Relaxed structures from a DFT study of these cases:
- a 2-atom Pd cluster on Cu(100)
- a single Pd adatom on Cu(100)
- a 3-atom Pd cluster on Cu(100)
- a 4-atom Pd cluster on Cu(100)
- a 5-atom Pd cluster on Cu(100)
- a 6-atom Pd cluster on Cu(100)

They can include metastable forms and reference structures, such as a clean host or a free molecule. Learned potentials proposed many of the starting structures, and made any amorphous part.

A slab (Cu80Pd6), relaxed in r2SCAN+rVV10 with the first 32 atoms held:
86
Lattice="10.0709 0 0 0 10.0709 0 0 0 25.6" pbc="T T F"
Cu 0 0 2
Cu 2.518 0 2
Cu 5.035 0 2
Cu 7.553 0 2
Cu 0 2.518 2
Cu 2.518 2.518 2
Cu 5.035 2.518 2
Cu 7.553 2.518 2
Cu 0 5.035 2
Cu 2.518 5.035 2
Cu 5.035 5.035 2
Cu 7.553 5.035 2
Cu 0 7.553 2
Cu 2.518 7.553 2
Cu 5.035 7.553 2
Cu 7.553 7.553 2
Cu 1.259 1.259 3.78
Cu 3.777 1.259 3.78
Cu 6.294 1.259 3.78
Cu 8.812 1.259 3.78
Cu 1.259 3.777 3.78
Cu 3.777 3.777 3.78
Cu 6.294 3.777 3.78
Cu 8.812 3.777 3.78
Cu 1.259 6.294 3.78
Cu 3.777 6.294 3.78
Cu 6.294 6.294 3.78
Cu 8.812 6.294 3.78
Cu 1.259 8.812 3.78
Cu 3.777 8.812 3.78
Cu 6.294 8.812 3.78
Cu 8.812 8.812 3.78
Cu 5.035 7.554 5.541
Cu 0.004 0.006 5.574
Cu 2.515 0.005 5.57
Cu 5.035 0.005 5.559
Cu 7.556 0.007 5.562
Cu 0.001 2.518 5.579
Cu 2.514 2.517 5.569
Cu 5.033 2.515 5.561
Cu 7.559 2.518 5.569
Cu 0 5.029 5.569
Cu 2.513 5.03 5.565
Cu 5.035 5.031 5.558
Cu 7.556 5.031 5.565
Cu 0.002 7.554 5.564
Cu 2.515 7.555 5.564
Cu 7.555 7.553 5.556
Cu 6.3 1.265 7.345
Cu 3.774 3.772 7.343
Cu 6.298 3.773 7.348
Cu 1.256 6.292 7.345
Cu 3.781 6.301 7.324
Cu 6.287 6.298 7.324
Cu 8.813 6.291 7.341
Cu 3.783 8.809 7.333
Cu 6.29 8.808 7.326
Cu 8.812 8.818 7.337
Cu 1.261 1.263 7.382
Cu 3.767 1.254 7.36
Cu 8.819 1.265 7.374
Cu 1.252 3.77 7.373
Cu 8.811 3.773 7.374
Cu 1.264 8.816 7.354
Cu 5.055 -0.001 9.077
Cu 2.596 2.534 9.136
Cu 5.035 2.517 9.086
Cu 7.474 2.512 9.142
Cu 5.032 5.039 9.073
Cu 2.57 5.077 9.076
Cu 7.497 5.091 9.078
Cu 10.067 5.106 9.128
Cu 2.558 7.521 9.095
Cu 10.032 7.535 9.086
Cu 5.047 7.552 9.066
Cu 7.54 7.555 9.072
Cu 2.599 10.026 9.13
Cu 7.503 10.024 9.082
Cu 10.051 10.023 9.12
Cu 10.061 2.53 9.155
Pd 1.257 8.671 10.848
Pd 8.701 1.147 10.878
Pd 1.367 1.231 10.881
Pd 1.362 3.919 10.875
Pd 8.693 3.888 10.856
Pd 10.062 2.554 12.683

A slab (Cu80Pd6), relaxed in RPBE with the first 32 atoms held:
86
Lattice="10.3891 0 0 0 10.3891 0 0 0 26.409" pbc="T T F"
Cu 0 0 2.063
Cu 2.598 0 2.063
Cu 5.194 0 2.063
Cu 7.792 0 2.063
Cu 0 2.598 2.063
Cu 2.598 2.598 2.063
Cu 5.194 2.598 2.063
Cu 7.792 2.598 2.063
Cu 0 5.194 2.063
Cu 2.598 5.194 2.063
Cu 5.194 5.194 2.063
Cu 7.792 5.194 2.063
Cu 0 7.792 2.063
Cu 2.598 7.792 2.063
Cu 5.194 7.792 2.063
Cu 7.792 7.792 2.063
Cu 1.299 1.299 3.9
Cu 3.896 1.299 3.9
Cu 6.493 1.299 3.9
Cu 9.091 1.299 3.9
Cu 1.299 3.896 3.9
Cu 3.896 3.896 3.9
Cu 6.493 3.896 3.9
Cu 9.091 3.896 3.9
Cu 1.299 6.493 3.9
Cu 3.896 6.493 3.9
Cu 6.493 6.493 3.9
Cu 9.091 6.493 3.9
Cu 1.299 9.091 3.9
Cu 3.896 9.091 3.9
Cu 6.493 9.091 3.9
Cu 9.091 9.091 3.9
Cu 0.004 0.001 5.739
Cu 2.594 0.001 5.739
Cu 5.193 0.002 5.736
Cu 7.793 0.002 5.735
Cu 0.002 2.598 5.745
Cu 2.595 2.598 5.745
Cu 5.192 2.598 5.738
Cu 7.794 2.598 5.737
Cu 0.004 5.194 5.739
Cu 2.594 5.194 5.739
Cu 5.193 5.193 5.736
Cu 7.793 5.193 5.736
Cu 0.005 7.792 5.734
Cu 2.593 7.792 5.734
Cu 5.193 7.792 5.73
Cu 7.794 7.792 5.729
Cu 1.299 1.304 7.596
Cu 3.89 1.299 7.575
Cu 6.493 1.305 7.574
Cu 9.097 1.299 7.575
Cu 1.299 3.891 7.596
Cu 3.89 3.896 7.575
Cu 6.493 3.89 7.574
Cu 9.097 3.896 7.575
Cu 1.299 6.479 7.583
Cu 3.893 6.488 7.568
Cu 6.493 6.49 7.561
Cu 9.094 6.489 7.568
Cu 1.299 9.105 7.583
Cu 3.893 9.095 7.568
Cu 6.493 9.093 7.561
Cu 9.094 9.095 7.568
Cu 0.002 7.792 9.345
Cu 2.596 7.792 9.345
Cu 5.197 7.792 9.339
Cu 7.791 7.792 9.339
Cu 2.626 2.597 9.412
Cu 5.235 2.597 9.392
Cu 7.752 2.597 9.392
Cu 10.36 2.597 9.412
Cu 5.222 5.233 9.369
Cu 7.765 5.233 9.369
Cu 2.615 5.261 9.417
Cu 10.371 5.261 9.417
Cu 2.615 10.323 9.416
Cu 10.371 10.323 9.416
Cu 5.222 10.351 9.369
Cu 7.765 10.351 9.369
Pd 1.299 1.22 11.222
Pd 4.015 1.221 11.22
Pd 8.972 1.221 11.22
Pd 1.298 3.975 11.222
Pd 4.015 3.974 11.22
Pd 8.972 3.974 11.22

A slab (Cu80Pd6), relaxed in PBEsol with the first 32 atoms held:
86
Lattice="10.08 0 0 0 10.08 0 0 0 25.623" pbc="T T F"
Cu 0 0 2.002
Cu 2.52 0 2.002
Cu 5.04 0 2.002
Cu 7.56 0 2.002
Cu 0 2.52 2.002
Cu 2.52 2.52 2.002
Cu 5.04 2.52 2.002
Cu 7.56 2.52 2.002
Cu 0 5.04 2.002
Cu 2.52 5.04 2.002
Cu 5.04 5.04 2.002
Cu 7.56 5.04 2.002
Cu 0 7.56 2.002
Cu 2.52 7.56 2.002
Cu 5.04 7.56 2.002
Cu 7.56 7.56 2.002
Cu 1.26 1.26 3.783
Cu 3.78 1.26 3.783
Cu 6.3 1.26 3.783
Cu 8.82 1.26 3.783
Cu 1.26 3.78 3.783
Cu 3.78 3.78 3.783
Cu 6.3 3.78 3.783
Cu 8.82 3.78 3.783
Cu 1.26 6.3 3.783
Cu 3.78 6.3 3.783
Cu 6.3 6.3 3.783
Cu 8.82 6.3 3.783
Cu 1.26 8.82 3.783
Cu 3.78 8.82 3.783
Cu 6.3 8.82 3.783
Cu 8.82 8.82 3.783
Cu 0.003 0.001 5.569
Cu 2.517 0.001 5.569
Cu 5.039 0.001 5.566
Cu 7.561 0.001 5.565
Cu 0.002 2.52 5.576
Cu 2.518 2.52 5.576
Cu 5.037 2.52 5.568
Cu 7.563 2.52 5.568
Cu 0.003 5.039 5.569
Cu 2.517 5.039 5.569
Cu 5.039 5.039 5.566
Cu 7.561 5.039 5.566
Cu 0.004 7.56 5.564
Cu 2.516 7.56 5.564
Cu 5.038 7.56 5.559
Cu 7.562 7.56 5.559
Cu 6.3 1.262 7.347
Cu 6.3 3.778 7.348
Cu 3.778 6.298 7.345
Cu 6.3 6.301 7.337
Cu 8.822 6.298 7.345
Cu 3.778 8.822 7.345
Cu 6.3 8.819 7.337
Cu 8.822 8.822 7.345
Cu 1.26 1.261 7.37
Cu 3.776 1.258 7.352
Cu 8.824 1.258 7.352
Cu 1.26 3.78 7.37
Cu 3.776 3.783 7.352
Cu 8.824 3.783 7.352
Cu 1.26 6.291 7.358
Cu 1.26 8.829 7.358
Cu 2.549 2.52 9.12
Cu 5.085 2.52 9.112
Cu 7.516 2.52 9.112
Cu 10.051 2.52 9.12
Cu 2.538 5.11 9.136
Cu 5.07 5.081 9.096
Cu 7.53 5.081 9.096
Cu 10.062 5.11 9.136
Cu 0.002 7.56 9.082
Cu 2.519 7.56 9.082
Cu 5.041 7.56 9.074
Cu 7.559 7.56 9.074
Cu 2.538 10.01 9.136
Cu 5.07 10.039 9.096
Cu 7.53 10.04 9.096
Cu 10.062 10.01 9.136
Pd 1.26 1.186 10.892
Pd 3.895 1.188 10.888
Pd 8.705 1.188 10.888
Pd 1.26 3.854 10.892
Pd 3.895 3.852 10.888
Pd 8.705 3.852 10.888

A slab (Cu80Pd6), relaxed in RPBE with the first 32 atoms held:
86
Lattice="10.3891 0 0 0 10.3891 0 0 0 26.409" pbc="T T F"
Cu 0 0 2.063
Cu 2.598 0 2.063
Cu 5.194 0 2.063
Cu 7.792 0 2.063
Cu 0 2.598 2.063
Cu 2.598 2.598 2.063
Cu 5.194 2.598 2.063
Cu 7.792 2.598 2.063
Cu 0 5.194 2.063
Cu 2.598 5.194 2.063
Cu 5.194 5.194 2.063
Cu 7.792 5.194 2.063
Cu 0 7.792 2.063
Cu 2.598 7.792 2.063
Cu 5.194 7.792 2.063
Cu 7.792 7.792 2.063
Cu 1.299 1.299 3.9
Cu 3.896 1.299 3.9
Cu 6.493 1.299 3.9
Cu 9.091 1.299 3.9
Cu 1.299 3.896 3.9
Cu 3.896 3.896 3.9
Cu 6.493 3.896 3.9
Cu 9.091 3.896 3.9
Cu 1.299 6.493 3.9
Cu 3.896 6.493 3.9
Cu 6.493 6.493 3.9
Cu 9.091 6.493 3.9
Cu 1.299 9.091 3.9
Cu 3.896 9.091 3.9
Cu 6.493 9.091 3.9
Cu 9.091 9.091 3.9
Cu 0.003 0.006 5.745
Cu 2.594 0.005 5.742
Cu 5.195 0.006 5.732
Cu 7.795 0.007 5.734
Cu 0.001 2.598 5.75
Cu 2.594 2.596 5.741
Cu 5.191 2.594 5.733
Cu 7.798 2.597 5.74
Cu 0 5.189 5.741
Cu 2.592 5.188 5.737
Cu 5.193 5.19 5.731
Cu 7.796 5.191 5.737
Cu 0.002 7.792 5.737
Cu 2.594 7.793 5.738
Cu 5.195 7.793 5.715
Cu 7.795 7.792 5.729
Cu 6.49 6.494 7.548
Cu 6.493 9.09 7.549
Cu 1.296 1.304 7.606
Cu 3.878 1.294 7.586
Cu 6.503 1.307 7.569
Cu 9.101 1.305 7.6
Cu 1.289 3.886 7.599
Cu 3.887 3.889 7.57
Cu 6.501 3.892 7.572
Cu 9.092 3.89 7.597
Cu 1.296 6.487 7.575
Cu 3.895 6.499 7.553
Cu 9.098 6.489 7.572
Cu 1.302 9.099 7.578
Cu 3.899 9.09 7.557
Cu 9.095 9.1 7.565
Cu 5.192 2.596 9.343
Cu 5.192 5.2 9.333
Cu 5.209 7.791 9.326
Cu 7.78 7.794 9.332
Cu 5.214 10.388 9.336
Cu 2.669 2.608 9.422
Cu 7.715 2.595 9.425
Cu 10.376 2.607 9.44
Cu 2.643 5.228 9.358
Cu 7.743 5.244 9.357
Cu 10.386 5.26 9.413
Cu 2.638 7.763 9.37
Cu 10.359 7.778 9.364
Cu 2.674 10.35 9.415
Cu 10.365 10.341 9.412
Cu 7.746 10.351 9.361
Pd 8.982 1.205 11.208
Pd 1.387 1.268 11.215
Pd 1.39 4.017 11.204
Pd 8.981 4 11.187
Pd 1.311 8.96 11.167
Pd 10.378 2.635 13.067

A slab (Cu80Pd6), relaxed in PBEsol with the first 32 atoms held:
86
Lattice="10.08 0 0 0 10.08 0 0 0 25.623" pbc="T T F"
Cu 0 0 2.002
Cu 2.52 0 2.002
Cu 5.04 0 2.002
Cu 7.56 0 2.002
Cu 0 2.52 2.002
Cu 2.52 2.52 2.002
Cu 5.04 2.52 2.002
Cu 7.56 2.52 2.002
Cu 0 5.04 2.002
Cu 2.52 5.04 2.002
Cu 5.04 5.04 2.002
Cu 7.56 5.04 2.002
Cu 0 7.56 2.002
Cu 2.52 7.56 2.002
Cu 5.04 7.56 2.002
Cu 7.56 7.56 2.002
Cu 1.26 1.26 3.783
Cu 3.78 1.26 3.783
Cu 6.3 1.26 3.783
Cu 8.82 1.26 3.783
Cu 1.26 3.78 3.783
Cu 3.78 3.78 3.783
Cu 6.3 3.78 3.783
Cu 8.82 3.78 3.783
Cu 1.26 6.3 3.783
Cu 3.78 6.3 3.783
Cu 6.3 6.3 3.783
Cu 8.82 6.3 3.783
Cu 1.26 8.82 3.783
Cu 3.78 8.82 3.783
Cu 6.3 8.82 3.783
Cu 8.82 8.82 3.783
Cu 5.04 7.561 5.545
Cu 0.004 0.006 5.576
Cu 2.517 0.005 5.572
Cu 5.04 0.005 5.562
Cu 7.562 0.006 5.565
Cu 0.001 2.521 5.581
Cu 2.516 2.519 5.572
Cu 5.037 2.517 5.563
Cu 7.566 2.52 5.571
Cu 0 5.034 5.572
Cu 2.515 5.035 5.568
Cu 5.039 5.036 5.561
Cu 7.563 5.035 5.567
Cu 0.002 7.561 5.566
Cu 2.517 7.561 5.567
Cu 7.562 7.559 5.559
Cu 6.306 1.265 7.346
Cu 3.777 3.776 7.345
Cu 6.304 3.777 7.35
Cu 1.258 6.298 7.35
Cu 3.783 6.306 7.329
Cu 6.293 6.303 7.327
Cu 8.821 6.296 7.344
Cu 3.785 8.817 7.335
Cu 6.296 8.816 7.327
Cu 8.82 8.826 7.339
Cu 1.262 1.264 7.382
Cu 3.77 1.255 7.36
Cu 8.826 1.266 7.374
Cu 1.254 3.774 7.376
Cu 8.819 3.777 7.376
Cu 1.266 8.824 7.355
Cu 5.059 -0.001 9.074
Cu 2.599 2.534 9.137
Cu 5.039 2.519 9.082
Cu 7.479 2.514 9.142
Cu 10.07 2.531 9.148
Cu 5.037 5.043 9.071
Cu 2.57 5.079 9.083
Cu 7.506 5.093 9.083
Cu 10.077 5.111 9.131
Cu 2.56 7.529 9.1
Cu 10.042 7.544 9.09
Cu 5.052 7.559 9.064
Cu 7.547 7.561 9.07
Cu 2.602 10.039 9.132
Cu 7.511 10.035 9.085
Cu 10.057 10.032 9.117
Pd 1.257 8.701 10.838
Pd 1.354 1.232 10.878
Pd 8.722 1.159 10.871
Pd 1.351 3.901 10.868
Pd 8.714 3.876 10.85
Pd 10.071 2.553 12.667
